Relaxed surfaces of CB5N4 (Pmma)

Miller indices refer to the conventional cell with roughly a = 2.5 Å, b = 2.5 Å, c = 18.7 Å. A slab's termination, or an adsorbate's site, needn't be the most stable one. Unless it was free, the lattice is the bulk crystal's, which may come from another functional.

A (011) slab (50 B, 10 C and 40 N atoms), relaxed in PBEsol:
100
Lattice="2.5287 0 0 0 18.8782 0 0 0 25.3683" pbc="T T F"
N 1.897 8.079 6.569
N 1.897 16.798 6.741
B 0.632 17.529 6.737
B 0.632 7.448 6.891
N 1.897 4.459 7.08
N 1.897 13.15 7.204
C 0.632 0.11 7.286
B 0.632 13.86 7.325
B 0.632 3.822 7.396
C 1.897 0.742 7.612
B 1.897 9.162 7.634
B 0.632 10.296 7.828
N 0.632 6.472 8.045
B 1.897 15.98 8.007
B 1.897 5.584 8.142
N 0.632 15.096 8.172
N 0.632 2.842 8.533
B 1.897 12.377 8.534
B 1.897 1.957 8.626
N 0.632 11.473 8.68
N 1.897 8.457 9.113
B 0.632 7.546 9.233
N 1.897 17.046 9.234
B 0.632 17.886 9.269
N 1.897 4.854 9.575
B 0.632 14.354 9.602
B 0.632 3.946 9.707
N 1.897 13.444 9.717
C 1.897 1.068 10.093
B 0.632 10.767 10.112
C 0.632 0.257 10.207
B 1.897 9.481 10.266
N 0.632 6.812 10.598
B 1.897 16.314 10.642
B 1.897 5.903 10.716
N 0.632 15.412 10.737
N 0.632 3.207 11.072
B 1.897 12.731 11.101
B 1.897 2.31 11.192
N 0.632 11.821 11.22
N 1.897 8.777 11.632
B 0.632 7.867 11.747
B 0.632 18.274 11.659
N 1.897 17.372 11.775
N 1.897 5.183 12.097
B 0.632 14.691 12.13
B 0.632 4.274 12.214
N 1.897 13.789 12.243
C 1.897 1.425 12.618
B 0.632 11.108 12.599
C 0.632 0.628 12.75
B 1.897 9.823 12.769
N 0.632 7.142 13.125
B 1.897 6.24 13.238
B 1.897 16.657 13.155
N 0.632 15.747 13.271
N 0.632 3.559 13.593
B 1.897 13.063 13.621
B 1.897 2.656 13.709
N 0.632 12.154 13.736
N 1.897 9.109 14.148
B 0.632 18.621 14.176
B 0.632 8.2 14.267
N 1.897 17.724 14.297
N 1.897 5.518 14.631
B 0.632 4.617 14.726
B 0.632 15.028 14.653
N 1.897 14.119 14.771
B 0.632 11.449 15.102
C 1.897 1.795 15.161
C 0.632 0.984 15.275
B 1.897 10.164 15.256
N 0.632 7.487 15.652
B 1.897 16.985 15.661
B 1.897 6.577 15.766
N 0.632 16.077 15.793
B 1.897 3.044 16.099
N 0.632 3.884 16.134
B 1.897 13.384 16.136
N 0.632 12.473 16.255
B 0.632 0.096 16.742
N 1.897 9.458 16.688
B 0.632 8.554 16.834
N 1.897 18.088 16.835
N 1.897 5.835 17.197
B 0.632 15.347 17.226
N 1.897 14.459 17.324
B 0.632 4.951 17.362
B 1.897 10.635 17.54
B 0.632 11.769 17.735
C 0.632 1.31 17.756
B 1.897 7.071 18.044
B 1.897 17.109 17.972
C 1.897 1.943 18.082
N 0.632 7.781 18.165
N 0.632 16.472 18.288
B 1.897 13.482 18.477
B 1.897 3.402 18.631
N 0.632 4.133 18.628
N 0.632 12.852 18.799

A (010) slab (50 B, 10 C and 40 N atoms), relaxed in PBEsol with the first 40 atoms held:
100
Lattice="2.5287 0 0 0 18.7064 0 0 0 24.6155" pbc="T T F"
B 0.632 1.494 10.402
N 1.897 2.386 10.402
B 0.632 5.093 10.402
N 1.897 6.006 10.402
B 0.632 8.692 10.402
B 1.897 10.014 10.402
N 0.632 12.7 10.402
B 1.897 13.613 10.402
N 0.632 16.32 10.402
B 1.897 17.213 10.402
C 0.632 0.403 11.672
B 1.897 3.287 11.672
N 0.632 4.198 11.672
B 1.897 6.9 11.672
N 0.632 7.823 11.672
N 1.897 10.884 11.672
B 0.632 11.807 11.672
N 1.897 14.509 11.672
B 0.632 15.419 11.672
C 1.897 18.303 11.672
B 0.632 1.494 12.943
N 1.897 2.386 12.943
B 0.632 5.093 12.943
N 1.897 6.006 12.943
B 0.632 8.692 12.943
B 1.897 10.014 12.943
N 0.632 12.7 12.943
B 1.897 13.613 12.943
N 0.632 16.32 12.943
B 1.897 17.213 12.943
C 0.632 0.403 14.214
B 1.897 3.287 14.214
N 0.632 4.198 14.214
B 1.897 6.9 14.214
N 0.632 7.823 14.214
N 1.897 10.884 14.214
B 0.632 11.807 14.214
N 1.897 14.509 14.214
B 0.632 15.419 14.214
C 1.897 18.303 14.214
C 0.632 0.288 6.647
N 0.632 4.126 6.598
N 0.632 7.773 6.578
N 1.897 10.934 6.578
N 1.897 14.581 6.598
C 1.897 18.419 6.647
B 1.897 3.456 6.818
B 1.897 7.116 6.809
B 0.632 11.59 6.809
B 0.632 15.25 6.818
N 1.897 2.324 7.808
B 0.632 5.11 7.798
N 1.897 5.992 7.826
B 0.632 8.684 7.791
B 1.897 10.022 7.791
N 0.632 12.714 7.826
B 1.897 13.597 7.798
N 0.632 16.382 7.808
B 0.632 1.457 7.872
B 1.897 17.249 7.872
B 1.897 3.292 9.149
N 0.632 4.194 9.124
B 1.897 6.911 9.14
N 0.632 7.829 9.127
N 1.897 10.878 9.127
B 0.632 11.796 9.14
N 1.897 14.512 9.124
B 0.632 15.414 9.149
C 0.632 0.415 9.152
C 1.897 18.291 9.152
B 0.632 1.493 15.455
N 1.897 2.385 15.469
B 0.632 5.086 15.47
N 1.897 5.994 15.482
B 0.632 8.69 15.488
B 1.897 10.016 15.488
N 0.632 12.712 15.482
B 1.897 13.621 15.47
N 0.632 16.322 15.469
B 1.897 17.214 15.455
C 0.632 0.393 16.799
B 1.897 3.27 16.793
N 0.632 4.16 16.778
B 1.897 6.853 16.81
N 0.632 7.748 16.784
N 1.897 10.958 16.784
B 0.632 11.853 16.81
N 1.897 14.547 16.778
B 0.632 15.437 16.793
C 1.897 18.313 16.799
B 0.632 1.645 17.777
B 0.632 5.24 17.813
B 0.632 8.823 17.781
B 1.897 9.883 17.781
B 1.897 13.466 17.813
B 1.897 17.062 17.777
N 1.897 2.316 18
N 1.897 5.917 18.034
N 0.632 12.789 18.034
N 0.632 16.391 18

A (013) slab (50 B, 10 C and 40 N atoms), relaxed in PBEsol:
100
Lattice="2.5287 0 0 0 20.2002 0 0 0 24.8188" pbc="T T F"
N 0.632 7.052 6.516
B 0.632 8.523 6.759
N 1.897 9.253 6.86
N 0.632 16.423 6.943
B 1.897 17.127 6.87
B 1.897 6.544 7.017
N 1.897 18.577 7.254
B 0.632 19.37 7.261
C 0.632 0.658 7.522
C 1.897 1.389 7.524
B 0.632 11.578 7.67
B 1.897 2.933 7.751
B 1.897 10.42 7.768
N 0.632 3.633 7.882
N 0.632 12.997 8.092
B 1.897 13.731 8.233
N 1.897 5.803 8.333
B 0.632 15.935 8.408
B 0.632 4.956 8.635
N 1.897 15.105 8.773
N 0.632 7.953 9.013
B 1.897 18.114 9.046
B 1.897 7.172 9.243
N 0.632 17.279 9.294
N 1.897 10.127 9.388
B 0.632 0.091 9.511
B 0.632 9.243 9.704
N 1.897 19.451 9.75
B 0.632 12.605 9.882
C 1.897 2.263 10.079
C 0.632 1.507 10.184
N 0.632 4.591 10.239
B 1.897 11.4 10.23
B 1.897 14.777 10.371
B 1.897 3.76 10.559
N 0.632 13.933 10.659
N 1.897 6.733 10.796
B 0.632 16.934 10.864
B 0.632 5.898 11.085
N 1.897 16.087 11.168
N 0.632 8.923 11.3
B 1.897 19.105 11.372
B 1.897 8.061 11.592
N 0.632 18.253 11.659
N 1.897 11.087 11.77
B 0.632 1.052 11.878
B 0.632 10.223 12.091
N 1.897 0.21 12.166
C 1.897 3.253 12.234
B 0.632 13.57 12.203
C 0.632 2.501 12.585
B 1.897 12.384 12.615
N 0.632 5.544 12.652
B 1.897 15.732 12.728
B 1.897 4.702 12.941
N 0.632 14.868 13.048
N 1.897 7.702 13.16
B 0.632 17.894 13.227
B 0.632 6.849 13.446
N 1.897 17.032 13.519
N 0.632 9.868 13.651
B 1.897 20.057 13.734
B 1.897 9.021 13.955
N 0.632 19.221 14.023
N 1.897 12.022 14.16
B 0.632 1.995 14.26
B 0.632 11.177 14.448
N 1.897 1.163 14.579
C 1.897 4.247 14.635
B 0.632 14.554 14.588
C 0.632 3.491 14.74
B 1.897 13.349 14.937
N 0.632 6.503 15.069
B 1.897 16.712 15.115
B 1.897 5.663 15.308
N 0.632 15.828 15.431
N 1.897 8.676 15.525
B 0.632 18.783 15.576
B 0.632 7.84 15.773
N 1.897 18.002 15.806
N 0.632 10.85 16.046
B 1.897 0.798 16.183
B 1.897 10.02 16.411
N 0.632 20.151 16.486
B 0.632 12.224 16.586
N 1.897 12.958 16.727
N 1.897 2.122 16.937
B 0.632 2.821 17.068
B 1.897 14.376 17.149
B 0.632 15.535 17.051
C 0.632 4.366 17.295
C 1.897 5.096 17.297
B 1.897 6.585 17.558
N 0.632 7.378 17.565
B 0.632 19.411 17.801
B 0.632 8.827 17.948
N 1.897 9.532 17.876
N 0.632 16.701 17.958
B 1.897 17.431 18.059
N 1.897 18.902 18.303

A (012) slab (50 B, 10 C and 40 N atoms), relaxed in PBEsol with the first 40 atoms held:
100
Lattice="2.5287 0 0 0 19.3845 0 0 0 26.1668" pbc="T T F"
B 1.897 3.107 10.711
B 1.897 17.545 10.739
B 0.632 11.996 10.93
N 0.632 16.666 10.977
N 1.897 6.05 11.229
B 1.897 10.72 11.276
B 0.632 0.224 11.495
B 0.632 5.171 11.467
B 1.897 14.059 11.686
N 1.897 18.747 11.729
N 0.632 13.168 11.928
N 0.632 8.128 11.981
C 1.897 2.388 12.223
B 1.897 7.247 12.22
C 0.632 1.61 12.435
B 0.632 16.135 12.438
N 1.897 10.214 12.73
N 1.897 15.254 12.678
N 0.632 4.635 12.93
B 0.632 9.323 12.972
B 1.897 3.773 13.164
B 1.897 18.211 13.191
B 0.632 12.662 13.382
N 0.632 17.332 13.43
N 1.897 6.716 13.681
B 1.897 11.386 13.729
B 0.632 0.891 13.947
B 0.632 5.837 13.92
B 1.897 14.725 14.138
N 1.897 0.029 14.181
N 0.632 8.794 14.433
N 0.632 13.835 14.38
C 1.897 3.054 14.676
B 1.897 7.914 14.672
C 0.632 2.276 14.887
B 0.632 16.801 14.891
N 1.897 15.921 15.13
N 1.897 10.88 15.183
N 0.632 5.301 15.382
B 0.632 9.99 15.425
B 0.632 18.353 6.694
N 1.897 17.625 6.841
C 0.632 0.522 6.853
C 1.897 1.219 7.021
B 1.897 2.713 7.523
N 0.632 3.397 7.761
N 1.897 8.835 7.822
N 1.897 13.993 7.757
B 0.632 14.712 7.781
B 0.632 8.245 8.23
B 1.897 16.914 8.159
N 0.632 16.054 8.449
B 0.632 4.703 8.462
N 1.897 5.385 8.714
B 1.897 10.049 8.725
B 0.632 11.202 8.767
B 1.897 13.379 9.164
B 0.632 18.952 9.191
N 1.897 18.125 9.26
N 0.632 12.503 9.427
N 0.632 7.433 9.498
B 1.897 6.531 9.691
C 0.632 0.95 9.895
C 1.897 1.694 9.969
B 0.632 15.476 9.973
N 1.897 14.589 10.209
N 1.897 9.547 10.285
B 0.632 8.65 10.512
N 0.632 3.891 10.632
B 1.897 4.404 15.525
B 1.897 18.846 15.63
B 0.632 13.289 15.842
N 0.632 17.973 15.888
N 1.897 7.353 16.203
B 1.897 12.073 16.175
B 0.632 6.481 16.358
B 0.632 1.515 16.483
B 1.897 15.361 16.576
N 1.897 0.667 16.657
N 0.632 14.485 16.818
B 1.897 8.685 16.916
N 0.632 9.439 16.884
C 0.632 2.862 17.195
C 1.897 3.601 17.279
B 0.632 17.433 17.408
N 1.897 16.573 17.623
B 1.897 4.996 17.818
N 1.897 11.469 17.759
N 0.632 5.797 17.942
B 1.897 19.256 17.928
B 0.632 10.598 18.01
B 1.897 12.811 18.304
B 0.632 13.964 18.345
N 0.632 18.679 18.338
B 0.632 6.948 18.927
B 1.897 15.746 18.891
N 1.897 7.534 19.293
N 0.632 9.756 19.287
N 0.632 15.162 19.293
B 1.897 9.056 19.365

A (103) slab (50 B, 10 C and 40 N atoms), relaxed in PBEsol:
100
Lattice="2.5412 0 0 0 20.1861 0 0 0 25.21" pbc="T T F"
B 1.271 11.692 6.815
N 1.271 10.194 6.914
N 1.271 19.729 6.903
N 0 12.383 6.982
B 0 9.512 7.182
B 0 0.079 7.357
N 0 5.006 7.544
C 0 17.476 7.549
B 1.271 18.33 7.505
B 1.271 5.723 7.641
B 0 3.574 7.882
B 1.271 7.371 7.991
N 0 8.264 7.981
N 1.271 2.89 8.099
B 1.271 15.325 8.22
C 0 16.165 8.164
B 0 13.096 8.354
N 0 0.778 8.7
N 1.271 13.911 8.697
B 1.271 1.652 8.965
B 1.271 10.997 9.299
N 0 11.766 9.341
N 1.271 18.755 9.3
B 0 8.783 9.536
B 0 19.612 9.571
N 1.271 9.638 9.837
C 0 16.47 9.809
B 1.271 6.708 10.009
B 1.271 17.47 10.121
N 0 4.284 10.346
B 1.271 14.289 10.333
B 1.271 5.014 10.355
N 0 7.523 10.365
N 1.271 2.031 10.574
C 0 15.23 10.661
B 0 2.878 10.905
B 0 12.171 10.946
N 0 20.031 11.094
N 1.271 12.984 11.185
B 1.271 0.707 11.397
B 1.271 9.994 11.459
N 1.271 17.853 11.642
N 0 10.836 11.74
B 0 7.852 11.899
B 0 18.706 11.925
N 1.271 8.69 12.249
C 0 15.566 12.152
B 1.271 5.713 12.438
N 0 3.2 12.544
B 1.271 16.535 12.485
N 0 6.533 12.666
B 1.271 13.384 12.725
B 1.271 4.02 12.772
N 1.271 1.043 12.961
C 0 14.353 13.058
B 0 1.881 13.311
B 0 11.212 13.285
N 0 19.083 13.47
N 1.271 12.065 13.568
B 1.271 9.026 13.813
B 1.271 19.925 13.751
N 1.271 16.935 14.025
N 0 9.888 14.116
B 0 6.854 14.305
B 0 17.748 14.264
C 0 14.689 14.549
N 1.271 7.702 14.636
N 0 2.209 14.845
B 1.271 4.719 14.854
N 0 5.449 14.864
B 1.271 15.63 14.877
B 1.271 12.449 15.089
B 1.271 3.024 15.201
N 1.271 0.095 15.373
C 0 13.448 15.401
B 0 10.307 15.639
B 0 0.949 15.674
N 1.271 11.163 15.91
N 0 18.153 15.869
B 1.271 18.922 15.911
B 1.271 8.081 16.245
N 0 8.955 16.51
N 1.271 16.008 16.513
B 0 16.823 16.856
C 0 13.754 17.046
B 1.271 14.594 16.99
N 1.271 6.842 17.111
N 0 1.469 17.229
B 1.271 2.361 17.219
B 0 6.158 17.328
B 1.271 4.01 17.569
N 0 4.727 17.666
B 1.271 11.588 17.705
C 0 12.443 17.661
B 0 9.654 17.853
B 0 0.22 18.028
N 0 17.536 18.228
N 1.271 10.189 18.306
N 1.271 19.725 18.296
B 1.271 18.227 18.395

A (1 1 10) slab (80 B, 16 C and 64 N atoms), relaxed in PBEsol:
160
Lattice="3.585 0 0 -0.0885 25.908 0 0 0 22.5073" pbc="T T F"
N 1.297 4.135 6.645
N 1.33 1.588 6.67
N 0.485 13.294 6.724
N 0.482 15.85 6.703
N 1.252 22.409 6.708
N 1.25 24.956 6.683
N 0.473 8.202 6.836
N 0.484 10.748 6.78
C 1.149 19.753 6.762
B 0.669 0.318 6.896
B 0.662 2.842 6.902
B 0.624 5.362 6.885
B 1.143 14.56 6.942
B 1.131 17.076 6.937
C 0.517 18.55 6.928
B 0.553 21.164 6.925
B 0.588 23.689 6.915
B 1.175 6.951 7.023
B 1.142 9.485 7.03
B 1.15 12.026 6.974
B 2.266 4.139 7.834
N 3.159 0.335 7.926
B 2.282 1.603 7.901
N 3.14 2.887 7.916
B 3.102 15.866 7.943
B 2.205 22.42 7.947
N 3.078 23.695 7.946
B 2.203 24.97 7.914
B 3.117 10.773 8.012
N 2.246 12.045 8.002
B 3.117 13.319 7.964
N 2.242 14.598 7.961
C 3.055 18.481 7.954
B 2.218 19.853 8.006
N 3.078 21.143 7.989
N 2.224 6.942 8.133
B 3.113 8.223 8.071
N 2.242 9.496 8.061
C 2.232 17.252 8.068
B 3.06 5.652 8.22
B 0.494 0.356 9.24
N 1.377 1.634 9.224
B 0.486 2.905 9.215
N 1.307 24.99 9.238
N 0.434 10.798 9.336
B 1.327 12.076 9.323
N 0.433 13.346 9.279
B 1.328 14.61 9.277
C 1.315 17.218 9.297
N 1.314 19.879 9.306
B 0.425 21.158 9.301
N 1.315 22.438 9.266
B 0.419 23.715 9.262
N 0.444 5.693 9.44
B 1.324 6.989 9.432
N 0.431 8.253 9.395
B 1.327 9.532 9.381
C 0.438 16.001 9.368
B 0.443 18.596 9.366
B 1.367 4.447 9.46
N 3.181 0.384 10.505
B 2.256 1.62 10.483
B 3.13 13.367 10.545
B 2.216 22.458 10.537
N 3.106 23.736 10.519
B 2.207 25.011 10.509
N 2.235 9.554 10.642
B 3.13 10.835 10.613
N 2.233 12.104 10.578
C 3.132 15.964 10.578
N 3.12 18.632 10.617
B 2.224 19.899 10.582
N 3.114 21.185 10.561
N 2.254 4.45 10.72
B 3.14 5.726 10.719
N 2.239 7.003 10.691
B 3.131 8.284 10.668
C 2.234 14.77 10.652
B 2.236 17.349 10.66
B 3.135 3.173 10.754
B 0.521 0.412 11.753
B 1.331 12.145 11.847
B 0.436 21.209 11.84
N 1.328 22.49 11.816
B 0.427 23.767 11.788
N 1.314 25.043 11.787
N 0.453 8.308 11.947
B 1.343 9.594 11.925
N 0.448 10.861 11.891
C 0.436 13.53 11.929
C 1.333 14.724 11.856
N 1.335 17.39 11.929
B 0.438 18.659 11.895
N 1.332 19.939 11.865
B 1.4 1.966 12.024
N 0.475 3.202 12.002
B 1.36 4.483 11.998
N 0.461 5.758 11.988
B 1.351 7.035 11.97
B 0.437 16.126 11.962
B 2.2 25.046 13.047
B 3.124 10.898 13.142
C 3.13 13.492 13.139
B 2.24 19.962 13.126
N 3.136 21.24 13.113
B 2.244 22.505 13.075
N 3.123 23.801 13.067
B 3.148 5.779 13.245
N 2.253 7.055 13.241
B 3.143 8.335 13.206
N 2.254 9.614 13.202
C 2.252 12.276 13.211
B 2.239 14.883 13.23
N 3.134 16.148 13.229
B 2.24 17.417 13.184
N 3.133 18.695 13.171
B 3.17 0.68 13.292
N 2.279 1.952 13.284
B 3.162 3.229 13.267
N 2.26 4.503 13.269
B 0.507 23.842 14.287
C 1.335 12.242 14.439
N 1.325 19.997 14.446
B 0.454 21.271 14.436
N 1.343 22.551 14.375
N 0.489 8.351 14.518
B 1.349 9.64 14.501
N 1.325 14.896 14.547
B 0.45 16.174 14.543
N 1.321 17.448 14.506
B 0.45 18.72 14.495
N 0.516 0.698 14.591
B 1.373 1.983 14.606
N 0.496 3.251 14.582
B 1.364 4.524 14.593
N 0.489 5.798 14.562
B 1.362 7.074 14.561
C 0.512 11.012 14.553
B 0.465 13.628 14.565
B 1.301 25.354 14.673
B 2.417 17.467 15.533
B 2.425 20.009 15.477
B 2.392 22.542 15.485
B 2.993 0.743 15.605
B 2.986 3.268 15.611
B 2.979 5.805 15.592
B 3.014 8.329 15.582
C 3.05 10.943 15.58
B 2.436 12.418 15.57
B 2.424 14.933 15.566
B 2.944 24.132 15.623
C 2.418 9.741 15.746
N 3.083 18.745 15.728
N 3.094 21.291 15.672
N 2.326 1.998 15.837
N 2.317 4.537 15.824
N 2.316 7.084 15.799
N 3.085 13.643 15.805
N 3.082 16.199 15.784
N 2.27 25.359 15.862

A (101) slab (50 B, 10 C and 40 N atoms), relaxed in PBEsol with the first 36 atoms held:
100
Lattice="2.5412 0 0 0 18.8765 0 0 0 25.3359" pbc="T T F"
N 1.271 1.772 10.615
B 0 11.277 10.624
B 0 2.664 10.735
N 1.271 12.162 10.743
N 1.271 5.359 11.099
B 0 14.857 11.108
B 0 6.245 11.219
N 1.271 15.75 11.228
B 1.271 9.331 11.636
C 0 18.514 11.602
B 1.271 0.718 11.748
N 0 10.193 11.753
N 0 3.398 12.11
B 1.271 12.897 12.118
B 1.271 4.285 12.23
N 0 13.785 12.238
N 0 6.99 12.596
B 1.271 16.465 12.601
B 1.271 7.851 12.712
C 0 17.546 12.747
N 1.271 1.433 13.12
B 0 10.938 13.129
B 0 2.326 13.241
N 1.271 11.824 13.249
N 1.271 5.02 13.605
B 0 14.518 13.613
B 0 5.906 13.725
N 1.271 15.411 13.734
B 1.271 8.993 14.142
C 0 18.175 14.108
B 1.271 0.379 14.254
N 0 9.854 14.259
N 0 3.059 14.616
B 1.271 12.559 14.624
B 1.271 3.947 14.736
N 0 13.446 14.744
B 1.271 9.93 6.674
C 0 0.421 6.757
N 0 10.659 6.802
B 1.271 1.165 6.94
N 0 4.139 7.092
B 1.271 8.276 7.153
N 0 14.398 7.224
B 1.271 13.697 7.338
B 1.271 4.77 7.404
N 0 7.666 7.547
C 0 18.088 7.577
B 1.271 17.296 7.827
B 0 11.55 8.009
N 1.271 2.145 8.072
B 0 3.019 8.166
N 1.271 12.438 8.168
B 0 15.217 8.538
N 1.271 5.732 8.56
B 0 6.625 8.639
N 1.271 16.105 8.693
C 0 18.842 9.126
B 1.271 1.028 9.237
N 0 10.496 9.278
B 1.271 9.669 9.399
N 0 3.734 9.6
B 1.271 13.226 9.598
B 1.271 4.63 9.723
N 0 14.128 9.718
N 0 7.328 10.093
B 1.271 16.818 10.127
B 1.271 8.18 10.217
C 0 17.859 10.247
N 0 6.642 15.093
B 1.271 16.146 15.094
B 1.271 7.531 15.19
C 0 17.181 15.209
N 1.271 1.079 15.64
B 0 10.619 15.627
B 0 1.975 15.747
N 1.271 11.507 15.762
N 1.271 4.673 16.121
B 0 14.209 16.124
B 0 5.551 16.176
N 1.271 15.098 16.225
C 0 17.804 16.623
B 1.271 8.658 16.693
N 0 9.514 16.778
B 1.271 18.856 16.799
N 0 2.728 17.2
B 1.271 12.24 17.206
B 1.271 3.592 17.331
N 0 13.112 17.311
B 1.271 7.215 17.473
N 0 6.413 17.649
C 0 16.738 17.555
B 1.271 15.886 17.803
B 0 10.476 17.94
B 0 1.451 18.024
N 1.271 0.765 18.14
N 1.271 11.093 18.264
B 0 5.151 18.48
B 0 14.092 18.468
N 1.271 4.472 18.621
N 1.271 14.713 18.78

A (102) slab (50 B, 10 C and 40 N atoms), relaxed in PBEsol:
100
Lattice="2.5412 0 0 0 19.378 0 0 0 25.3602" pbc="T T F"
N 1.271 1.821 6.5
N 0 7.388 6.808
B 0 2.398 6.899
B 0 5.938 7.106
B 1.271 0.495 7.24
B 1.271 7.994 7.214
B 1.271 13.293 7.234
N 0 13.994 7.334
N 1.271 5.261 7.354
C 0 19.035 7.386
N 1.271 11.825 7.51
B 0 11.17 7.843
C 0 17.8 8.141
N 0 3.222 8.168
B 1.271 4.115 8.344
B 1.271 16.976 8.287
B 1.271 9.111 8.576
B 0 14.789 8.651
N 0 10.021 8.775
N 1.271 15.627 8.921
N 1.271 1.102 9
B 0 1.977 9.178
N 0 6.811 9.462
B 1.271 7.54 9.514
C 0 18.272 9.748
B 1.271 12.763 9.791
N 0 13.54 9.753
N 1.271 4.635 9.905
B 1.271 19.294 9.953
B 0 5.501 10.162
B 0 10.587 10.255
N 1.271 11.476 10.493
B 1.271 16.163 10.495
N 0 2.545 10.655
C 0 17.133 10.725
B 1.271 3.429 10.864
B 1.271 8.548 11.038
N 0 9.406 11.234
B 0 14.12 11.314
N 1.271 0.455 11.427
N 1.271 14.952 11.468
B 0 1.329 11.621
N 0 6.035 11.711
B 1.271 6.882 11.924
B 1.271 12.015 12.049
N 0 12.883 12.244
C 0 17.624 12.17
N 1.271 3.95 12.384
B 1.271 18.621 12.403
B 0 4.821 12.635
B 0 9.937 12.726
N 1.271 10.808 12.977
B 1.271 15.516 12.957
N 0 1.875 13.116
C 0 16.512 13.19
B 1.271 2.743 13.311
B 1.271 7.876 13.436
N 0 8.724 13.649
B 0 13.429 13.739
N 1.271 14.303 13.933
N 1.271 19.185 13.893
B 0 0.638 14.047
N 0 5.352 14.126
B 1.271 6.21 14.322
B 1.271 11.33 14.496
C 0 17.003 14.635
N 0 12.213 14.705
N 1.271 3.283 14.867
B 1.271 17.973 14.866
B 0 4.171 15.105
B 0 9.258 15.198
B 1.271 14.842 15.408
N 1.271 10.123 15.455
N 0 1.218 15.607
B 1.271 1.996 15.569
C 0 15.864 15.612
B 1.271 7.218 15.846
N 0 7.947 15.898
B 0 12.781 16.182
N 1.271 13.657 16.361
N 1.271 18.509 16.439
N 0 4.738 16.585
B 0 19.347 16.709
B 1.271 5.647 16.784
B 1.271 10.643 17.016
B 1.271 17.16 17.073
N 0 11.536 17.193
C 0 16.336 17.219
B 0 3.588 17.517
N 1.271 2.933 17.85
N 0 0.764 18.026
N 1.271 9.497 18.006
C 0 15.101 17.974
B 1.271 1.465 18.126
B 1.271 6.765 18.146
B 1.271 14.263 18.12
B 0 8.821 18.254
B 0 12.36 18.461
N 0 7.37 18.552
N 1.271 12.937 18.86
